Relaxed surfaces of TaPd6Zn (P4/mmm)

Miller indices refer to the conventional cell with roughly a = 4.0 Å, c = 7.8 Å. A slab's termination, or an adsorbate's site, needn't be the most stable one. Unless it was free, the lattice is the bulk crystal's, which may come from another functional.

A (001) slab (12 Pd, 2 Ta and 2 Zn atoms), relaxed in RPBE with the first 8 atoms held:
16
Lattice="3.9885 0 0 0 3.9885 0 0 0 28.657" pbc="T T F"
Pd 1.994 0 6.247
Pd 0 1.994 6.247
Ta 0 0 8.139
Pd 1.994 1.994 8.12
Pd 1.994 0 10.062
Pd 0 1.994 10.062
Zn 0 0 12.073
Pd 1.994 1.994 12.073
Pd 1.994 0 14.087
Pd 0 1.994 14.087
Ta 0 0 16.003
Pd 1.994 1.994 16.024
Pd 1.994 0 17.948
Pd 0 1.994 17.948
Zn 0 0 19.881
Pd 1.994 1.994 19.954

A (001) slab with C added as an adsorbate (1 C, 48 Pd, 8 Ta and 8 Zn atoms), relaxed in RPBE with the first 32 atoms held:
65
Lattice="7.977 0 0 0 7.977 0 0 0 28.657" pbc="T T F"
Pd 1.994 1.994 6.203
Pd 5.983 1.994 6.203
Pd 1.994 5.983 6.203
Pd 5.983 5.983 6.203
Zn 0 0 6.273
Zn 3.988 0 6.273
Zn 0 3.988 6.273
Zn 3.988 3.988 6.273
Pd 1.994 0 8.209
Pd 5.983 0 8.209
Pd 0 1.994 8.209
Pd 3.988 1.994 8.209
Pd 1.994 3.988 8.209
Pd 5.983 3.988 8.209
Pd 0 5.983 8.209
Pd 3.988 5.983 8.209
Ta 0 0 10.142
Ta 3.988 0 10.142
Pd 1.994 1.994 10.142
Pd 5.983 1.994 10.142
Ta 0 3.988 10.142
Ta 3.988 3.988 10.142
Pd 1.994 5.983 10.142
Pd 5.983 5.983 10.142
Pd 1.994 0 12.073
Pd 5.983 0 12.073
Pd 0 1.994 12.073
Pd 3.988 1.994 12.073
Pd 1.994 3.988 12.073
Pd 5.983 3.988 12.073
Pd 0 5.983 12.073
Pd 3.988 5.983 12.073
Zn 0.004 0.004 14.065
Zn 3.985 0.004 14.065
Pd 1.994 1.994 14.107
Pd 5.983 1.994 14.108
Zn 0.004 3.985 14.065
Zn 3.985 3.985 14.065
Pd 1.994 5.983 14.108
Pd 5.983 5.983 14.098
Pd 1.994 0.011 16.133
Pd 5.983 0.013 16.103
Pd 0.011 1.994 16.133
Pd 3.978 1.994 16.133
Pd 1.994 3.978 16.133
Pd 5.983 3.976 16.103
Pd 0.013 5.983 16.103
Pd 3.976 5.983 16.103
Ta 4.031 4.031 18.011
Ta 7.935 4.031 18.011
Pd 5.983 5.983 18.017
Ta 4.031 7.935 18.011
Ta 7.935 7.935 18.011
Pd 1.994 1.994 18.088
Pd 5.983 1.994 18.069
Pd 1.994 5.983 18.069
Pd 5.983 4.001 19.925
Pd 4.001 5.983 19.925
Pd 7.965 5.983 19.925
Pd 5.983 7.965 19.925
Pd 4.016 1.994 20.013
Pd 7.949 1.994 20.013
Pd 1.994 4.016 20.013
Pd 1.994 7.949 20.013
C 1.994 1.994 20.26

A (001) slab with C added as an adsorbate (1 C, 48 Pd, 8 Ta and 8 Zn atoms), relaxed in RPBE with the first 32 atoms held:
65
Lattice="7.977 0 0 0 7.977 0 0 0 28.657" pbc="T T F"
Pd 1.994 1.994 6.203
Pd 5.983 1.994 6.203
Pd 1.994 5.983 6.203
Pd 5.983 5.983 6.203
Zn 0 0 6.273
Zn 3.988 0 6.273
Zn 0 3.988 6.273
Zn 3.988 3.988 6.273
Pd 1.994 0 8.209
Pd 5.983 0 8.209
Pd 0 1.994 8.209
Pd 3.988 1.994 8.209
Pd 1.994 3.988 8.209
Pd 5.983 3.988 8.209
Pd 0 5.983 8.209
Pd 3.988 5.983 8.209
Ta 0 0 10.142
Ta 3.988 0 10.142
Pd 1.994 1.994 10.142
Pd 5.983 1.994 10.142
Ta 0 3.988 10.142
Ta 3.988 3.988 10.142
Pd 1.994 5.983 10.142
Pd 5.983 5.983 10.142
Pd 1.994 0 12.073
Pd 5.983 0 12.073
Pd 0 1.994 12.073
Pd 3.988 1.994 12.073
Pd 1.994 3.988 12.073
Pd 5.983 3.988 12.073
Pd 0 5.983 12.073
Pd 3.988 5.983 12.073
Zn 0 0 14.088
Zn 3.988 0 14.062
Pd 2.003 2.003 14.088
Pd 5.974 2.003 14.088
Zn 0 3.988 14.062
Zn 3.988 3.988 14.066
Pd 2.003 5.974 14.088
Pd 5.974 5.974 14.088
Pd 2.02 0 16.084
Pd 5.957 0 16.084
Pd 0 2.02 16.084
Pd 3.988 2.003 16.119
Pd 2.003 3.988 16.119
Pd 5.974 3.988 16.119
Pd 0 5.957 16.084
Pd 3.988 5.974 16.119
Ta 0 0 17.913
Ta 3.988 0 18.008
Ta 0 3.988 18.008
Ta 3.988 3.988 18.011
Pd 1.983 1.983 18.068
Pd 5.994 1.983 18.068
Pd 1.983 5.994 18.068
Pd 5.994 5.994 18.068
Pd 3.988 1.996 19.923
Pd 1.996 3.988 19.923
Pd 5.981 3.988 19.923
Pd 3.988 5.981 19.923
C 0 0 20.011
Pd 2.059 0 20.059
Pd 5.918 0 20.059
Pd 0 2.059 20.059
Pd 0 5.918 20.059

A (001) slab with CH3 added as an adsorbate (1 C, 3 H, 48 Pd, 8 Ta and 8 Zn atoms), relaxed in RPBE with the first 32 atoms held:
68
Lattice="7.977 0 0 0 7.977 0 0 0 28.657" pbc="T T F"
Pd 1.994 1.994 6.203
Pd 5.983 1.994 6.203
Pd 1.994 5.983 6.203
Pd 5.983 5.983 6.203
Zn 0 0 6.273
Zn 3.988 0 6.273
Zn 0 3.988 6.273
Zn 3.988 3.988 6.273
Pd 1.994 0 8.209
Pd 5.983 0 8.209
Pd 0 1.994 8.209
Pd 3.988 1.994 8.209
Pd 1.994 3.988 8.209
Pd 5.983 3.988 8.209
Pd 0 5.983 8.209
Pd 3.988 5.983 8.209
Ta 0 0 10.142
Ta 3.988 0 10.142
Pd 1.994 1.994 10.142
Pd 5.983 1.994 10.142
Ta 0 3.988 10.142
Ta 3.988 3.988 10.142
Pd 1.994 5.983 10.142
Pd 5.983 5.983 10.142
Pd 1.994 0 12.073
Pd 5.983 0 12.073
Pd 0 1.994 12.073
Pd 3.988 1.994 12.073
Pd 1.994 3.988 12.073
Pd 5.983 3.988 12.073
Pd 0 5.983 12.073
Pd 3.988 5.983 12.073
Zn 0.001 -0.001 14.082
Pd 1.999 1.986 14.097
Pd 5.977 1.998 14.089
Zn 0.001 3.99 14.081
Zn 3.989 3.988 14.082
Pd 1.978 5.992 14.094
Pd 6 5.98 14.098
Zn 3.988 7.976 14.08
Pd 0.002 1.996 16.095
Pd 3.981 1.994 16.122
Pd 1.994 3.996 16.1
Pd 5.984 3.994 16.116
Pd 3.977 5.985 16.084
Pd 1.992 7.975 16.138
Pd 5.984 7.974 16.1
Pd 0.002 5.984 16.156
Ta 3.998 0.002 18.028
Ta 7.962 0.022 18.026
Pd 5.994 1.987 18.041
Ta 0.002 3.971 18.029
Ta 3.988 3.989 18.025
Pd 1.97 2.034 18.065
Pd 2.037 5.961 18.064
Pd 5.901 5.995 18.06
Pd 2.013 0.012 19.904
Pd 5.981 0.004 19.924
Pd 4.007 1.986 19.904
Pd 7.975 1.99 19.937
Pd 6.007 3.972 19.907
Pd 7.951 5.987 19.874
Pd 2.031 3.987 19.99
Pd 3.993 5.928 20.043
C 2.79 5.489 21.818
H 2.135 4.629 22.085
H 2.253 6.397 22.126
H 3.716 5.374 22.409

A (001) slab with CH3 added as an adsorbate (1 C, 3 H, 48 Pd, 8 Ta and 8 Zn atoms), relaxed in RPBE with the first 32 atoms held:
68
Lattice="7.977 0 0 0 7.977 0 0 0 28.657" pbc="T T F"
Pd 1.994 0 6.247
Pd 5.983 0 6.247
Pd 0 1.994 6.247
Pd 3.988 1.994 6.247
Pd 1.994 3.988 6.247
Pd 5.983 3.988 6.247
Pd 0 5.983 6.247
Pd 3.988 5.983 6.247
Ta 0 0 8.139
Ta 3.988 0 8.139
Pd 1.994 1.994 8.12
Pd 5.983 1.994 8.12
Ta 0 3.988 8.139
Ta 3.988 3.988 8.139
Pd 1.994 5.983 8.12
Pd 5.983 5.983 8.12
Pd 1.994 0 10.062
Pd 5.983 0 10.062
Pd 0 1.994 10.062
Pd 3.988 1.994 10.062
Pd 1.994 3.988 10.062
Pd 5.983 3.988 10.062
Pd 0 5.983 10.062
Pd 3.988 5.983 10.062
Zn 0 0 12.073
Zn 3.988 0 12.073
Pd 1.994 1.994 12.073
Pd 5.983 1.994 12.073
Zn 0 3.988 12.073
Zn 3.988 3.988 12.073
Pd 1.994 5.983 12.073
Pd 5.983 5.983 12.073
Pd 0.001 1.992 14.095
Pd 3.99 1.992 14.095
Pd 1.996 3.988 14.095
Pd 5.984 3.986 14.094
Pd 0.003 5.98 14.096
Pd 3.988 5.981 14.096
Pd 1.996 7.973 14.096
Pd 5.984 7.975 14.095
Pd 1.996 1.991 16.028
Pd 5.985 1.992 16.037
Ta 0.002 3.986 16.009
Ta 3.991 3.986 16.009
Pd 1.996 5.979 16.047
Pd 5.985 5.979 16.028
Ta 0.003 7.974 16.009
Ta 3.99 7.974 16.009
Pd 0.008 1.992 17.952
Pd 3.985 1.992 17.953
Pd 1.997 3.99 17.967
Pd 5.985 3.991 17.953
Pd 0.008 5.98 17.967
Pd 3.985 5.98 17.968
Pd 1.997 7.967 17.969
Pd 5.985 7.969 17.952
Zn 4.007 0.017 19.873
Zn 7.963 0.017 19.872
Zn 4.011 3.97 19.879
Zn 7.96 3.971 19.878
Pd 1.996 1.99 19.969
Pd 5.986 1.992 19.962
Pd 5.985 5.985 19.969
Pd 1.996 5.962 20.107
C 1.991 5.894 22.216
H 1.95 4.847 22.536
H 1.109 6.443 22.566
H 2.915 6.371 22.566

A (001) slab (12 Pd, 2 Ta and 2 Zn atoms), relaxed in r2SCAN with the first 8 atoms held:
16
Lattice="3.9231 0 0 0 3.9231 0 0 0 28.4109" pbc="T T F"
Ta 0 0 11.317
Pd 1.962 1.962 11.317
Pd 1.962 0 13.227
Pd 0 1.962 13.227
Zn 0 0 15.184
Pd 1.962 1.962 15.184
Pd 1.962 0 17.142
Pd 0 1.962 17.142
Pd 1.962 1.962 7.45
Zn 0 0 7.535
Pd 1.962 0 9.405
Pd 0 1.962 9.405
Ta 0 0 19.043
Pd 1.962 1.962 19.063
Pd 1.962 0 20.91
Pd 0 1.962 20.91

A (112) slab (30 Pd, 5 Ta and 5 Zn atoms), relaxed in r2SCAN:
40
Lattice="5.5481 0 0 0 9.5185 0 0 0 23.9445" pbc="T T F"
Pd 1.383 5.535 7.434
Pd 4.165 5.535 7.434
Pd 0 7.853 7.399
Pd 1.415 0.684 7.487
Pd 4.133 0.684 7.487
Pd 2.774 3.085 7.548
Zn 0 3.099 7.579
Ta 2.774 7.902 7.659
Ta 0 6.271 9.606
Pd 0 1.513 9.734
Zn 2.774 1.498 9.716
Pd 1.385 3.925 9.746
Pd 4.163 3.925 9.746
Pd 2.774 6.266 9.702
Pd 1.377 8.623 9.715
Pd 4.171 8.623 9.715
Pd 1.386 7.018 11.946
Pd 4.162 7.018 11.946
Pd 1.386 2.318 11.998
Pd 4.162 2.318 11.998
Pd 0 4.668 11.972
Ta 2.774 4.668 11.972
Zn 0 9.427 11.972
Pd 2.774 9.427 11.972
Pd 1.377 0.712 14.23
Pd 4.171 0.712 14.23
Pd 2.774 3.069 14.242
Pd 1.385 5.411 14.198
Pd 4.163 5.411 14.198
Pd 0 7.822 14.21
Zn 2.774 7.838 14.228
Ta 0 3.064 14.338
Ta 2.774 1.433 16.286
Zn 0 6.237 16.365
Pd 2.774 6.25 16.396
Pd 0 1.483 16.545
Pd 1.383 3.8 16.51
Pd 4.165 3.8 16.51
Pd 1.415 8.651 16.457
Pd 4.133 8.651 16.457

A (113) slab (72 Pd, 12 Ta and 12 Zn atoms), relaxed in r2SCAN:
96
Lattice="5.5481 0 0 0 22.7224 0 0 0 26.2308" pbc="T T F"
Pd 0 0.444 7.631
Zn 2.774 0.643 7.656
Pd 1.38 2.941 7.916
Pd 4.168 2.941 7.916
Pd 1.402 14.427 7.929
Pd 4.147 14.427 7.929
Pd 2.774 5.21 8.327
Pd 0 16.651 8.312
Ta 0 5.23 8.599
Ta 2.774 16.63 8.618
Pd 1.361 7.502 8.873
Pd 4.187 7.502 8.873
Pd 1.422 18.911 8.873
Pd 4.126 18.911 8.873
Pd 2.774 21.307 9.235
Zn 0 21.216 9.328
Pd 0 9.828 9.435
Zn 2.774 9.849 9.461
Pd 1.402 12.236 9.785
Pd 4.146 12.236 9.785
Pd 1.384 0.925 9.885
Pd 4.164 0.925 9.885
Ta 2.774 3.245 10.182
Ta 0 14.595 10.18
Pd 0 3.228 10.287
Pd 2.774 14.541 10.27
Pd 1.398 5.529 10.753
Pd 4.15 5.529 10.753
Pd 1.373 16.891 10.75
Pd 4.175 16.891 10.75
Zn 0 7.865 11.233
Pd 2.774 7.889 11.247
Pd 0 19.256 11.221
Zn 2.774 19.263 11.196
Pd 1.392 21.594 11.689
Pd 4.156 21.594 11.689
Pd 1.39 10.253 11.755
Pd 4.158 10.253 11.755
Ta 2.774 12.54 12.131
Pd 0 12.567 12.132
Ta 0 1.197 12.227
Pd 2.774 1.197 12.205
Pd 1.389 3.512 12.628
Pd 4.159 3.512 12.628
Pd 1.385 14.866 12.603
Pd 4.163 14.866 12.603
Pd 0 5.873 13.12
Zn 2.774 5.862 13.116
Zn 0 17.231 13.115
Pd 2.774 17.22 13.111
Pd 1.389 8.227 13.627
Pd 4.159 8.227 13.627
Pd 1.385 19.582 13.602
Pd 4.163 19.582 13.602
Pd 0 21.896 14.026
Ta 2.774 21.896 14.004
Pd 2.774 10.526 14.099
Ta 0 10.553 14.1
Pd 1.382 1.499 14.542
Pd 4.166 1.499 14.542
Pd 1.384 12.841 14.476
Pd 4.164 12.841 14.476
Zn 0 3.83 15.035
Pd 2.774 3.837 15.01
Pd 0 15.204 14.984
Zn 2.774 15.228 14.998
Pd 1.401 6.202 15.48
Pd 4.147 6.202 15.48
Pd 1.376 17.564 15.477
Pd 4.172 17.564 15.477
Pd 2.774 19.865 15.943
Pd 0 8.553 15.961
Ta 0 19.848 16.048
Ta 2.774 8.499 16.051
Pd 1.39 22.169 16.346
Pd 4.158 22.169 16.346
Pd 1.372 10.857 16.446
Pd 4.176 10.857 16.446
Zn 0 13.244 16.77
Pd 2.774 13.265 16.796
Zn 2.774 1.877 16.903
Pd 0 1.787 16.996
Pd 1.352 4.182 17.357
Pd 4.196 4.182 17.357
Pd 1.413 15.591 17.358
Pd 4.135 15.591 17.358
Ta 0 6.463 17.613
Ta 2.774 17.863 17.632
Pd 2.774 6.442 17.919
Pd 0 17.883 17.904
Pd 1.373 8.666 18.302
Pd 4.176 8.666 18.302
Pd 1.394 20.152 18.315
Pd 4.154 20.152 18.315
Zn 0 22.45 18.574
Pd 2.774 22.649 18.6

A (111) slab (48 Pd, 8 Ta and 8 Zn atoms), relaxed in r2SCAN:
64
Lattice="5.5481 0 0 0 16.4336 0 0 0 25.3446" pbc="T T F"
Pd 0 2.613 7.62
Zn 2.774 2.584 7.656
Pd 1.364 0.295 8.138
Pd 4.184 0.295 8.138
Pd 1.433 8.577 8.228
Pd 4.115 8.577 8.228
Pd 0 6.336 8.725
Pd 2.774 14.466 8.683
Ta 0 14.583 8.941
Ta 2.774 6.434 8.976
Pd 1.414 4.138 9.331
Pd 4.135 4.138 9.331
Pd 1.382 12.263 9.349
Pd 4.166 12.263 9.349
Zn 0 1.745 10.051
Pd 2.774 1.759 10.08
Pd 0 9.991 10.14
Zn 2.774 10.01 10.082
Pd 1.399 15.851 10.71
Pd 4.149 15.851 10.71
Pd 1.376 7.69 10.774
Pd 4.172 7.69 10.774
Ta 2.774 13.556 11.226
Ta 0 5.403 11.283
Pd 2.774 5.402 11.369
Pd 0 13.587 11.354
Pd 1.384 3.165 12.002
Pd 4.164 3.165 12.002
Pd 1.392 11.371 12.045
Pd 4.156 11.371 12.045
Pd 0 0.83 12.623
Zn 2.774 0.826 12.622
Pd 2.774 9.048 12.722
Zn 0 9.052 12.723
Pd 1.39 6.713 13.342
Pd 4.158 6.713 13.342
Pd 1.382 14.941 13.299
Pd 4.166 14.941 13.299
Pd 0 4.476 13.976
Pd 2.774 12.724 13.991
Ta 2.774 4.474 14.062
Ta 0 12.756 14.119
Pd 1.398 2.188 14.571
Pd 4.15 2.188 14.571
Pd 1.375 10.461 14.634
Pd 4.173 10.461 14.634
Pd 2.774 16.32 15.204
Pd 0 8.119 15.264
Zn 2.774 8.133 15.293
Zn 0 16.301 15.262
Pd 1.361 5.74 16.014
Pd 4.188 5.74 16.014
Pd 1.392 14.048 15.995
Pd 4.156 14.048 15.995
Ta 0 3.444 16.369
Ta 2.774 11.728 16.404
Pd 2.774 3.541 16.62
Pd 0 11.845 16.662
Pd 1.341 1.301 17.117
Pd 4.207 1.301 17.117
Pd 1.41 9.583 17.207
Pd 4.138 9.583 17.207
Zn 0 7.294 17.688
Pd 2.774 7.265 17.725

A (001) slab (48 Pd, 8 Ta and 8 Zn atoms), relaxed in r2SCAN:
64
Lattice="3.9231 0 0 0 15.6923 0 0 0 30.3687" pbc="T T F"
Zn 0 0.071 7.532
Pd 1.962 1.852 7.475
Pd 1.962 14.101 7.465
Zn 0 3.654 7.617
Pd 1.962 3.911 9.344
Pd 0 5.823 9.381
Pd 1.962 7.829 9.426
Pd 0 9.813 9.407
Pd 1.962 11.804 9.386
Pd 0 13.751 9.419
Pd 1.962 0.011 9.526
Pd 0 1.929 9.479
Pd 1.962 9.826 11.247
Ta 0 3.93 11.325
Pd 1.962 5.852 11.266
Ta 0 7.845 11.272
Ta 0 11.773 11.279
Pd 1.962 13.721 11.337
Pd 1.962 1.99 11.357
Ta 0 15.681 11.396
Pd 1.962 3.939 13.238
Pd 0 5.894 13.196
Pd 1.962 7.845 13.17
Pd 0 9.799 13.18
Pd 1.962 11.754 13.207
Pd 0 13.715 13.245
Pd 0 1.969 13.255
Pd 1.962 15.689 13.263
Zn 0 0.002 15.213
Pd 1.962 1.958 15.217
Zn 0 3.92 15.191
Pd 1.962 5.886 15.166
Zn 0 7.848 15.156
Pd 1.962 9.805 15.152
Zn 0 11.766 15.178
Pd 1.962 13.732 15.203
Pd 0 5.869 17.124
Pd 1.962 7.843 17.106
Pd 0 9.815 17.113
Pd 1.962 11.785 17.131
Pd 1.962 -0.001 17.199
Pd 0 1.953 17.189
Pd 1.962 3.908 17.162
Pd 0 13.74 17.172
Pd 1.962 5.875 19.032
Ta 0 7.835 18.973
Pd 1.962 9.836 19.012
Ta 0 11.776 19.044
Ta 0 -0.001 19.097
Pd 1.962 1.98 19.122
Ta 0 3.927 19.09
Pd 1.962 13.698 19.102
Pd 1.962 7.857 20.843
Pd 0 5.905 20.949
Pd 0 9.775 20.89
Pd 1.962 15.675 20.943
Pd 0 1.967 20.962
Pd 1.962 3.958 20.982
Pd 1.962 11.757 21.025
Pd 0 13.669 20.988
Zn 0 7.917 22.837
Zn 0 11.5 22.752
Pd 1.962 6.255 22.904
Pd 1.962 9.698 22.893
